Relaxed crystal structures

CsCr5Te8 (C2/m), relaxed in r2SCAN:
{"group": "C2/m", "cell": {"a": 20.662, "b": 4.02, "c": 9.829, "beta": 104.55}, "sites": [["Cs", "2a", 0, 0, 0], ["Cr", "2d", 0, 0.5, 0.5], ["Cr", "4i", 0.16, 0, 0.4849], ["Cr", "4i", 0.2044, 0, 0.8307], ["Te", "4i", 0.0742, 0, 0.6549], ["Te", "4i", 0.2607, 0, 0.3426], ["Te", "4i", 0.328, 0, 0.0102], ["Te", "4i", 0.4114, 0, 0.6666]]}

KCr5Te4Se4 (C2/m), relaxed in r2SCAN:
{"group": "C2/m", "cell": {"a": 20.004, "b": 3.837, "c": 9.375, "beta": 103.9}, "sites": [["K", "2a", 0, 0, 0], ["Cr", "2d", 0, 0.5, 0.5], ["Cr", "4i", 0.1542, 0, 0.4814], ["Cr", "4i", 0.2064, 0, 0.848], ["Te", "4i", 0.0723, 0, 0.6772], ["Te", "4i", 0.2596, 0, 0.3392], ["Se", "4i", 0.3257, 0, 0.0058], ["Se", "4i", 0.4131, 0, 0.6587]]}

KCr5Te4Se4 (C2/m), relaxed in r2SCAN:
{"group": "C2/m", "cell": {"a": 19.476, "b": 3.813, "c": 9.598, "beta": 106.99}, "sites": [["K", "2a", 0, 0, 0], ["Cr", "2d", 0, 0.5, 0.5], ["Cr", "4i", 0.1639, 0, 0.482], ["Cr", "4i", 0.2046, 0, 0.8146], ["Se", "4i", 0.078, 0, 0.6328], ["Se", "4i", 0.261, 0, 0.3474], ["Te", "4i", 0.3338, 0, 0.0221], ["Te", "4i", 0.4172, 0, 0.6863]]}

NaCr5Se8 (P-1), relaxed in r2SCAN:
{"group": "P-1", "cell": {"a": 7.363, "b": 7.385, "c": 7.243, "alpha": 75.28, "beta": 121.57, "gamma": 120.08}, "sites": [["Cr", "1a", 0, 0, 0], ["Na", "1c", 0, 0.5, 0], ["Cr", "2i", 0.253, -0.0084, 0.5243], ["Cr", "2i", 0.2382, 0.4956, 0.5088], ["Se", "2i", 0.3013, 0.3162, 0.2868], ["Se", "2i", 0.2933, 0.8422, 0.2738], ["Se", "2i", 0.807, 0.8362, 0.2604], ["Se", "2i", 0.7964, 0.3333, 0.2703]]}

Cd2Cr3RhSe8 (C2/c), relaxed in r2SCAN:
{"group": "C2/c", "cell": {"a": 13.196, "b": 7.64, "c": 15.204, "beta": 125.21}, "sites": [["Cd", "8f", 0.3767, -0.001, 0.3134], ["Cr", "4a", 0, 0, 0], ["Cr", "4e", 0, 0.0005, 0.25], ["Cr", "4c", 0.25, 0.25, 0], ["Rh", "4d", 0.25, 0.25, 0.5], ["Se", "8f", 0.2357, -0.0031, 0.1023], ["Se", "8f", 0.2356, -0.0033, 0.8834], ["Se", "8f", 0.0176, 0.7793, 0.8839], ["Se", "8f", 0.0145, 0.2206, 0.8822]]}

CdCr8Ge3Se16 (R3m), relaxed in r2SCAN:
{"group": "R3m", "cell": {"a": 7.669, "c": 37.508}, "sites": [["Cd", "3a", 0, 0, 0.8125], ["Ge", "3a", 0, 0, 0.1875], ["Ge", "3a", 0, 0, 0.3125], ["Ge", "3a", 0, 0, 0.6878], ["Cr", "3a", 0, 0, 0.0001], ["Cr", "3a", 0, 0, 0.4995], ["Cr", "9b", 0.5001, 0.4999, 0.2499], ["Cr", "9b", 0.5002, 0.4998, 0.7501], ["Se", "3a", 0, 0, 0.1178], ["Se", "3a", 0, 0, 0.8825], ["Se", "3a", 0, 0, 0.382], ["Se", "3a", 0, 0, 0.6177], ["Se", "9b", 0.8534, 0.1466, 0.0442], ["Se", "9b", 0.1471, 0.8529, 0.956], ["Se", "9b", 0.8533, 0.1467, 0.544], ["Se", "9b", 0.1473, 0.8527, 0.4557]]}

CdCr8Ge3S16 (P-4m2), relaxed in r2SCAN:
{"group": "P-4m2", "cell": {"a": 7.28, "c": 10.301}, "sites": [["Cd", "1a", 0, 0, 0], ["Ge", "1c", 0.5, 0.5, 0.5], ["Ge", "2g", 0, 0.5, 0.2503], ["Cr", "4j", 0.2499, 0, 0.3757], ["Cr", "4k", 0.2497, 0.5, 0.8742], ["S", "4j", 0.2802, 0, 0.1414], ["S", "4k", 0.2211, 0.5, 0.6382], ["S", "4j", 0.2191, 0, 0.6105], ["S", "4k", 0.2792, 0.5, 0.1092]]}

Cd2Cr3RhTe8 (C2/c), relaxed in r2SCAN:
{"group": "C2/c", "cell": {"a": 14.213, "b": 8.229, "c": 16.375, "beta": 125.21}, "sites": [["Cd", "8f", 0.3764, 0.9983, 0.3133], ["Cr", "4a", 0, 0, 0], ["Cr", "4e", 0, 0.0014, 0.25], ["Cr", "4c", 0.25, 0.25, 0], ["Rh", "4d", 0.25, 0.25, 0.5], ["Te", "8f", 0.2368, 0.9945, 0.1027], ["Te", "8f", 0.2366, 0.9943, 0.8839], ["Te", "8f", 0.0189, 0.7771, 0.8847], ["Te", "8f", 0.0135, 0.2218, 0.8815]]}

TlCr3V2Se8 (C2/m), relaxed in r2SCAN:
{"group": "C2/m", "cell": {"a": 18.853, "b": 3.633, "c": 9.027, "beta": 104.4}, "sites": [["Tl", "2a", 0, 0, 0], ["Cr", "2d", 0, 0.5, 0.5], ["V", "4i", 0.1535, 0, 0.475], ["Cr", "4i", 0.2042, 0, 0.8325], ["Se", "4i", 0.0727, 0, 0.6616], ["Se", "4i", 0.2625, 0, 0.3463], ["Se", "4i", 0.3296, 0, 0.0077], ["Se", "4i", 0.4179, 0, 0.686]]}
